Relaxed structures: amorphous Sb27As22Sn15Te36

A learned potential made each cell by melting and quenching, and DFT then relaxed it at 0 K.

A cell of the glass, with its volume free (As22Sb26Sn15Te35), relaxed in r2SCAN+rVV10:
98
Lattice="14.5846 0 0 0 14.5846 0 0 0 14.5846" pbc="T T T"
As 0.803 4.462 0.116
As 13.04 5.169 0.19
Sb 7.987 13.454 0.409
Sb 2.17 9.651 0.468
Sn 8.685 10.607 0.454
Te 11.51 10.761 0.696
Sb 9.397 4.597 0.828
Te 14.089 0.769 0.877
Sn 12.467 7.942 0.862
Sn 5.28 4.587 1.227
Sb 2.839 13.636 1.522
Sb 4.363 11.225 1.684
As 3.204 2.872 2.027
Te 10.182 14.286 2.048
As 12.039 3.974 2.213
Te 7.439 2.902 2.371
Sb 1.816 5.132 2.53
As 0.99 8.448 2.521
As 5.438 8.117 2.94
Te 8.982 6.914 3.026
Sb 14.428 10.795 2.966
Te 7.914 11.149 3.319
Sb 1.038 1.026 3.391
As 5.104 5.82 3.594
Te 14.279 3.643 3.844
Sn 10.809 11.898 3.806
Sb 11.668 6.124 3.944
Te 4.995 14.517 3.882
As 4.619 2.529 4.083
Te 2.237 11.839 4.176
Sn 8.529 0.636 4.365
Sn 3.158 9.031 4.357
Sb 7.534 4.894 4.488
Te 13.55 13.776 4.68
Te 10.976 2.246 4.944
Sb 7.17 8.879 4.897
Sb 13.287 10.129 5.538
As 0.106 7.768 5.788
Te 5.243 10.84 5.792
Te 2.699 2.754 5.856
Sn 3.123 5.854 5.932
Sb 10.285 4.834 6.204
Te 9.499 13.178 6.247
Te 10.11 7.865 6.592
Sn 11.864 0.214 6.743
Sb 6.036 14.043 6.88
Te 6.733 2.238 6.959
Te 5.82 6.601 6.986
As 2.014 8.86 6.989
Sb 0.887 11.368 7.15
Te 14.122 2.546 7.566
Sb 3.266 14.327 7.735
As 13.746 6.958 7.952
Sn 4.98 9.266 8.23
Sb 12.177 9.128 8.319
Sn 12.204 4.484 8.605
Te 7.804 10.067 8.599
Te 2.254 5.231 8.771
As 12.933 13.414 8.786
Sn 8.665 7.249 9.076
Te 3.462 11.817 9.202
Te 10.79 12.044 9.278
Sb 1.15 7.899 9.5
Te 10.238 2.235 9.658
Te 7.092 13.905 9.714
As 3.613 1.398 9.829
Sb 6.32 1.999 9.798
Te 14.462 10.605 9.779
Sb 4.801 5.701 9.916
Sb 0.337 2.292 10.289
Sn 12.431 0.738 10.613
Te 11.058 8.002 10.669
As 4.434 8.226 10.816
As 13.958 4.72 11.009
As 7.043 10.69 11.056
Sb 4.036 13.812 11.443
As 6.823 8.292 11.615
Sn 11.87 10.8 11.73
Sb 10.263 4.397 11.822
Te 1.103 13.572 11.931
Sn 6.924 4.583 12.166
Te 3.968 4.157 12.272
As 9.141 11.022 12.341
As 9.094 13.491 12.459
Sb 1.42 6.19 12.678
As 12.684 3.618 12.801
Te 11.709 13.844 12.938
Te 14.137 8.37 13.1
Sn 1.349 1.807 13.337
Te 7.173 1.987 13.341
Te 5.256 11.383 13.563
As 9.708 2.549 13.673
Te 10.18 6.945 13.723
Te 4 0.773 14.089
Sb 6.41 8.753 14.255
Te 3.653 7.32 14.372
As 7.231 5.913 14.518
Sb 0.434 12.739 14.556

A cell of the glass, with its volume free (As22Sb28Sn15Te37), relaxed in r2SCAN+rVV10:
102
Lattice="14.8383 0 0 0 14.8383 0 0 0 14.8383" pbc="T T T"
Te 11.493 1.323 0.117
Sn 7.053 11.884 0.287
Sb 5.845 1.969 0.504
Sn 13.63 4.405 0.537
Sn 11.814 13.267 0.552
Sb 10.172 6.967 0.709
As 12.892 7.103 0.827
Te 6.43 5.112 0.998
Te 4.465 11.012 1.225
Sb 0.273 1.261 1.308
As 2.635 14.835 1.612
Te 2.671 7.243 1.837
Te 7.92 14.016 1.921
Te 8.638 10.07 2.057
As 3.838 2.084 2.297
Sb 8.346 3.285 2.272
Te 1.034 11.363 2.622
Te 0.773 3.787 2.811
Sn 14.343 8.279 2.908
As 9.793 5.422 2.965
Sb 10.002 12.324 3.011
As 12.084 4.626 3.067
Sn 4.308 5.105 3.134
Te 13.603 14.434 3.121
Te 10.287 1.253 3.655
As 4.855 12.869 3.734
Sn 2.896 9.471 3.793
As 2.657 14.03 3.945
Te 6.098 7.443 4.134
Sb 10.825 8.203 4.056
Te 12.575 10.413 4.088
As 12.903 6.467 4.501
As 3.927 1.295 4.626
Te 6.859 3.383 4.777
Sb 12.371 2.675 4.888
As 5.866 14.674 5.149
Sb 7.009 10.083 5.384
As 4.499 11.093 5.403
As 1.355 7.733 5.47
Sb 7.973 6.012 5.698
Te 8.819 12.591 5.67
Sn 0.093 14.18 5.662
Sn 0.529 4.862 5.818
Sn 8.813 1.584 6.223
Te 3.412 4.596 6.296
As 9.762 8.383 6.493
Te 0.957 1.989 6.763
Sb 3.663 7.326 6.817
Te 10.73 3.87 6.947
Te 12.244 14.473 6.948
Sb 10.736 10.864 6.962
Te 0.897 11.44 6.964
Sb 14.437 8.875 7.119
As 4.528 13.986 7.124
Sn 11.893 6.714 7.42
Te 6.427 6.04 8.122
As 6.614 13.113 8.137
Sb 6.273 10.441 8.233
Sb 4.207 1.441 8.522
Sb 13.557 1.652 8.457
As 6.898 1.812 8.733
Te 14.703 5.438 8.931
Sn 13.809 12.178 9.129
As 2.747 8.158 9.258
Sn 3.071 11.004 9.341
Sb 9.807 0.01 9.449
Sb 8.147 4.131 9.406
Te 9.091 10.983 9.374
As 0.325 7.983 9.581
Te 10.454 7.01 10.13
Te 0.22 14.725 10.088
As 3.4 4.475 10.28
Te 3.714 14.276 10.482
Sn 11.523 9.753 10.551
As 6.166 13.342 10.561
As 7.484 0.548 10.778
Te 10.423 2.366 10.961
Sb 6.428 7.378 11.149
Te 0.755 10.931 11.114
Sb 11.601 13.444 11.275
Sb 1.03 3.702 11.379
Sb 3.588 6.87 11.461
Sb 5.047 3.069 11.826
Sb 12.368 5.685 11.794
Sb 7.291 4.8 12.09
Te 4.412 10.838 12.091
Sb 13.147 0.801 12.466
Sn 7.326 10.548 12.461
Sb 13.392 8.049 13.237
Te 9.558 13.352 13.18
Te 10.933 9.689 13.335
Sb 9.064 1.356 13.372
Te 2.075 1.732 13.426
Te 0.864 5.675 13.414
Te 10.62 4.715 13.839
Te 5.592 14.338 13.845
Te 14.343 13.523 13.937
Te 6.656 8.138 13.964
Sn 3.004 12.88 14.078
As 3.908 3.483 14.197
Sb 3.638 8.879 14.316
Te 0.904 10.391 14.815

A cell of the glass, with its volume free (As22Sb26Sn15Te35), relaxed in r2SCAN+rVV10:
98
Lattice="14.6062 0 0 0 14.6062 0 0 0 14.6062" pbc="T T T"
As 8.105 10.254 0.075
Sb 1.898 2.371 0.208
As 14.435 11.771 0.158
Sn 1.948 7.718 0.279
Sb 13.188 5.299 0.544
Sb 12.821 0.554 0.576
Sb 5.495 9.706 0.646
Sb 11.207 8.88 0.776
Te 7.93 1.811 1.04
Sn 5.446 5.544 1.075
As 3.073 13.677 1.133
As 3.984 1.366 1.636
Sn 10.655 4.807 1.817
Te 13.76 8.19 1.79
As 0.086 1.692 2.13
Te 2.747 5.498 2.168
Te 2.579 9.924 2.412
Te 6.039 12.461 2.537
Te 6.49 7.913 2.571
Te 13.277 12.68 2.737
Sb 10.601 11.124 3.035
Sb 1.275 14.104 3.082
Te 10.431 2.392 3.229
Te 6.296 3.558 3.532
Te 10.027 6.746 3.735
Te 14.193 4.467 4.034
Sn 0.083 10.193 4.035
Sn 3.795 7.759 4.132
Sb 7.679 10.801 4.284
As 3.826 12.255 4.411
Sb 10.2 13.637 4.41
Sb 3.018 1.502 4.705
Sb 12.817 6.909 4.691
Sb 6.839 0.073 4.842
Sn 13.102 1.727 4.963
Sn 8.771 4.079 5.196
As 4.304 3.996 5.255
Te 11.729 9.823 5.256
Te 5.117 10.317 5.732
Te 0.988 7.844 5.811
As 12.3 13.62 5.993
As 4.452 14.152 5.958
Te 1.289 12.035 6.149
As 8.271 12.747 6.054
Sn 8.899 8.505 6.192
Te 6.7 6.535 6.421
Sn 1.248 4.678 6.486
As 11.809 5.508 6.742
Te 1.024 1.582 6.769
Te 7.594 1.846 7.127
As 11.413 2.33 7.153
Sb 2.406 9.811 7.542
Sn 13.123 11.397 7.465
Sb 5.022 2.875 7.618
As 11.188 -0.001 7.934
As 10.491 7.184 8.015
As 13.762 5.289 8.235
Sb 8.786 5.204 8.515
Te 3.225 6.544 8.646
Sn 5.858 8.19 8.678
Te 8.746 9.807 8.832
As 6.728 11.496 8.907
Sb 3.502 0.571 8.995
Sb 12.873 2.991 9.24
As 0.388 9.346 9.258
Te 13.321 13.863 9.42
Te 3.377 12.042 9.586
As 11.447 11.915 9.708
Te 7.965 13.676 9.686
Sn 4.985 4.664 9.974
Sn 12.675 7.021 10.305
Te 1.87 2.218 10.733
Te 10.818 4.441 10.664
Te 7.208 6.392 10.663
Sb 0.746 11.56 10.734
Sb 2.206 8.122 10.902
Sn 5.607 14.6 10.992
Sb 5.679 10.463 11.216
Te 7.13 2.414 11.376
Te 12.536 10.224 11.426
Te 10.892 0.444 11.91
Sb 9.547 12.554 11.986
Te 0.396 6.349 12.147
Te 8.286 9.44 12.222
Sb 3.264 4.133 12.282
Sb 5.344 12.657 13.112
Sb 9.562 2.624 13.181
Te 1.768 10.578 13.177
As 5.632 3.49 13.397
Sb 11.394 6.81 13.375
Te 4.723 7.439 13.425
As 14.378 13.839 13.407
Te 12.685 2.927 13.501
As 2.112 14.584 13.627
Sn 11.787 11.381 13.968
As 5.643 1.262 14.383
Te 8.909 5.709 14.353
Sb 7.912 12.919 14.401

A cell of the glass, with its volume free (As22Sb28Sn15Te37), relaxed in r2SCAN+rVV10:
102
Lattice="14.855 0 0 0 14.855 0 0 0 14.855" pbc="T T T"
As 9.941 13.194 0.063
As 14.266 14.496 0.058
Sn 0.104 3.071 0.164
Sb 7.466 7.072 0.279
Sb 7.122 3.322 0.741
As 12.767 1.358 0.809
Sb 7.969 11.29 0.873
Te 5.929 13.906 0.91
Sb 1.559 6.773 1.029
As 10.152 9.772 1.361
As 13.544 12.505 1.364
Sb 4.823 1.582 1.569
Te 2.231 11.748 1.664
Te 4 5.431 1.851
Te 5.463 9.708 2.105
Te 9.934 2.083 2.328
Te 1.354 1.51 2.372
Te 14.436 5.162 2.397
As 8.806 8.041 2.434
Sb 11.358 13.612 2.395
Sb 4.646 12.314 2.97
Sb 2.13 8.638 3.212
Sn 10.341 5.929 3.336
Sb 0.365 13.299 3.336
Sb 14.158 9.29 3.409
Sb 10.938 10.999 3.651
Sb 12.602 2.327 3.863
Sb 1.836 3.923 3.875
Te 8.245 11.935 3.897
Te 7.573 5.275 3.971
Sn 7.253 9.202 4.424
Sb 8.48 2.663 4.646
Sn 5.637 0.773 5.018
As 14.63 11.298 5.106
Te 12.887 14.644 5.081
Te 2.115 6.826 5.439
Sb 13.647 7.257 5.398
Te 10.817 7.789 5.524
Te 2.85 14.446 5.459
As 10.869 3.424 5.734
Te 4.427 3.243 5.793
As 2.081 10.708 5.772
Te 14.794 3.288 5.927
Sn 9.739 0.054 6.014
Sn 5.171 7.04 6.134
As 5.154 11.563 6.822
Te 10.938 12.36 6.885
Sn 2.11 1.842 7.342
As 2.896 12.541 7.292
Te 7.229 0.222 7.647
As 11.148 1.849 7.59
Te 8.047 6.389 7.588
As 4.616 9.328 7.666
Te 8.906 10.613 7.733
Te 13.631 8.749 7.813
Sn 11.082 5.473 7.892
Sb 1.811 8.981 7.853
Sn 13.734 11.774 7.863
Sb 7.559 3.588 8.067
Te 14.651 14.769 8.395
Te 3.971 5.834 8.58
Sn 6.918 12.445 8.649
Te 14.447 4.945 9.049
As 9.895 3.185 9.248
Te 4.093 0.316 9.709
As 1.472 10.922 9.85
Sb 8.234 7.899 10.004
As 5.349 9.315 9.994
Sn 13.135 2.21 10.051
Sn 1.977 3.565 10.267
Sb 5.865 3.627 10.41
As 3.831 11.204 10.524
Te 10.942 7.201 10.592
As 13.102 11.362 10.552
Sn 1.555 14.139 10.624
As 4.324 7.202 10.806
As 14.652 9.481 11.063
Te 10.6 11.04 11.129
Te 11.183 0.17 11.43
As 7.411 1.569 11.355
Te 7.266 12.633 11.408
Sb 13.994 6.121 11.641
Sb 6.728 6.07 11.706
Te 0.477 1.615 11.99
Sb 9.815 4.697 12.005
Sb 5.418 14.806 12.211
Sb 13.422 13.621 12.413
Te 12.482 3.861 12.744
Te 1.657 5.357 12.651
Sb 4.186 11.232 13.186
As 8.419 2.509 13.374
Te 7.602 9.295 13.376
Te 2.107 13.138 13.372
Sn 10.811 8.587 13.495
Te 2.775 8.792 13.52
Sb 0.215 10.073 13.67
Sb 11.721 11.666 13.704
Te 3.522 2.074 13.912
Sn 10.514 0.889 14.112
Sb 4.9 4.57 14.135
Te 13.595 7.833 14.559
Te 10.023 5.88 14.664

A cell of the glass, with its volume free (As22Sb26Sn15Te35), relaxed in r2SCAN+rVV10:
98
Lattice="14.5493 0 0 0 14.5493 0 0 0 14.5493" pbc="T T T"
Te 0.709 12.768 0.066
Sb 8.749 6.201 0.461
Te 1.469 8.346 0.472
Te 7.829 1.323 0.689
Sn 0.492 2.59 0.819
As 10.806 4.578 1.167
Sb 3.355 10.617 1.28
Te 12.22 1.543 1.737
Sb 10.774 8.987 1.734
Sn 12.548 13.047 1.778
Te 5.565 12.605 1.883
Te 5.122 8.511 2.035
As 13.03 10.315 1.969
Sb 12.385 6.557 2.162
Sb 5.444 1.309 2.256
Te 4.916 4.117 2.431
Sn 7.339 10.32 2.713
Te 8.117 6.883 3.103
As 0.543 4.07 3.334
Te 1.727 0.013 3.373
As 10.334 13.072 3.423
Sb 1.883 6.324 3.691
Te 8.633 2.493 3.837
Sb 14.487 8.636 3.953
Te 2.528 10.661 4.036
As 13.854 13.82 4.066
Sn 11.266 0.867 4.45
Sb 11.045 5.691 4.51
Sb 10.189 9.515 4.539
Sb 2.462 2.7 4.638
Sb 4.384 12.724 4.558
Sn 7.195 0.144 4.781
Sn 6.683 4.618 4.772
As 13.707 11.493 4.929
Sb 13.023 3.604 5.149
As 11.244 11.836 5.368
Te 6.54 10.966 5.497
Sn 5.311 8.268 5.628
Sb 12.293 7.958 5.753
Te 3.406 5.365 5.934
Te 5.602 2.088 6.339
Te 0.723 1.564 6.677
Te 1.13 8.689 7
Te 13.868 5.35 7.236
Te 2.364 12.779 7.218
Te 8.853 14.201 7.199
Te 10.703 2.929 7.337
Te 7.796 8.17 7.432
Sb 14.514 11.302 7.507
As 3.611 9.299 7.673
As 7.844 5.603 8.099
Sb 10.515 5.714 8.059
As 6.784 12.929 8.501
Sb 3.903 0.937 8.594
Sn 7.771 2.067 8.576
As 0.262 3.242 8.634
Sn 2.259 5.339 8.685
Te 13.461 14.224 8.855
Te 11.338 9.345 9.05
Te 4.201 7.472 9.466
Sn 3.628 11.508 9.54
Sb 10.941 12.911 9.605
Sb 12.372 2.202 9.724
As 6.101 0.234 9.92
Te 4.288 3.468 9.887
Sb 6.66 9.525 9.897
As 8.178 11.822 10.244
As 11.899 5.301 10.297
Sb 13.388 7.591 10.262
Sb 6.818 5.741 10.616
Te 9.691 0.615 10.79
Te 1.21 10.471 10.88
Te 2.842 14.193 11.267
Sn 1.87 2.498 11.391
As 8.17 7.933 11.431
Sb 10.514 9.751 11.739
Te 1.05 5.668 11.781
Sn 0.106 13.296 11.759
Te 8.463 3.817 11.905
As 12.087 12.014 11.932
Sn 2.732 8.207 12.206
As 10.641 6.086 12.281
Sn 6.992 12.728 12.53
Te 13.598 1.374 12.617
As 12.283 7.988 12.717
Te 4.982 10.581 12.701
As 6.203 0.765 13.105
Te 4.952 6.406 13.424
Sn 10.745 1.355 13.527
As 11.837 4.281 13.5
Sb 6.803 8.549 13.778
Te 3.283 3.011 13.898
As 11.07 13.136 13.859
Sb 14.084 10.186 14.082
Sb 6.773 4.171 14.341
Sb 14.188 5.327 14.324
Te 8.907 11.734 14.428
As 4.111 0.576 14.508

A cell of the glass, with its volume free (As22Sb28Sn15Te37), relaxed in r2SCAN+rVV10:
102
Lattice="14.7959 0 0 0 14.7959 0 0 0 14.7959" pbc="T T T"
Te 14.329 10.352 0.245
Te 7.984 10.4 0.274
Sn 14.6 13.268 0.266
Te 12.181 2.849 0.449
Sb 1.363 3.161 0.513
As 2.085 9.804 0.773
Te 7.925 3.895 0.912
Te 8.616 14.298 0.931
Te 3.634 4.76 1.234
Sb 6.585 8.15 1.385
Sb 5.329 11.406 1.361
Sn 10.812 10.596 1.453
As 4.985 0.798 1.57
Sb 12.175 5.103 2.167
Te 1.085 1.111 2.532
Sb 8.747 6.581 2.524
Sb 0.737 8.187 2.483
Sn 9.599 2.071 2.57
Sb 6.516 13.728 2.765
Te 2.838 12.349 2.933
As 11.892 14.613 2.901
Sn 5.612 3.457 3.14
As 14.007 13.278 3.092
As 6.214 9.874 3.416
As 13.164 10.991 3.388
Te 14.687 4.778 3.466
Sb 10.158 12.652 3.621
Sb 3.505 0.19 3.746
Sb 12.549 7.759 4.032
Sb 2.823 7.006 4.109
Te 6.568 6.057 4.315
Te 9.861 8.703 4.345
As 7.699 1.215 4.437
Te 10.538 4.336 4.438
As 0.497 10.199 4.361
As 4.156 9.329 4.686
As 12.012 1.106 5.088
Sn 0.43 2.347 5.197
Te 3.186 3.644 5.479
Sb 11.816 11.483 5.691
Sn 2.633 11.559 5.785
Sn 12.954 5.453 5.879
Sn 13.495 13.834 5.882
Sb 9.605 0.045 5.96
As 14.038 8.935 6.022
Sn 7.936 11.578 6.117
Te 1.138 7.082 6.444
Te 1.434 14.477 6.446
Sb 7.059 2.881 6.467
Sn 8.889 6.692 6.583
Te 5.399 12.965 6.555
As 5.081 8.128 6.656
Te 4.455 1.775 7.133
As 7.324 9.043 7.15
As 8.622 1.434 8.095
Te 10.117 3.568 8.2
Te 11.337 7.621 8.319
Te 14.271 3.362 8.418
Te 6.594 5.615 8.496
Te 3.468 9.288 8.473
Te 12.102 0.106 8.615
Te 14.694 10.913 8.76
Te 8.738 12.45 8.823
Sn 4.848 11.684 8.99
Sb 11.793 10.878 9.128
Sb 3.795 3.843 9.434
Sb 0.466 13.61 9.518
As 7.538 8.994 9.633
Sb 14.668 5.767 9.968
Sb 1.545 2.108 10.316
Sn 12.181 2.512 10.387
As 10.483 6.372 10.437
As 7.051 11.251 10.433
Sb 8.148 4.363 10.486
Sb 5.39 7.653 10.586
As 11.913 13.175 10.57
Te 3.136 13.279 10.611
Te 5.835 2.327 10.722
Te 1.159 8.716 11.547
As 12.537 5.535 11.595
As 3.228 5.253 11.806
As 0.965 4.2 11.922
Te 11.602 10.219 11.898
As 14.014 13.2 11.874
Te 9.511 1.224 12.226
Sb 9.343 8.211 12.182
Sn 9.834 13.01 12.475
Te 13.819 0.943 12.571
Te 7.001 6.292 12.642
Te 4.85 9.703 12.73
Sn 2.336 11.182 12.771
Te 5.994 13.432 12.938
Sb 13.355 7.83 13.046
Sb 2.715 1.626 13.197
Sb 4.801 3.662 13.302
Sn 10.167 4.212 13.641
Sb 7.172 1.079 13.822
Sb 2.623 7.674 13.795
Te 10.706 7.19 14.531
Sb 3.736 14.071 14.516
Te 0.183 6.201 14.737
Te 11.692 13.141 14.757
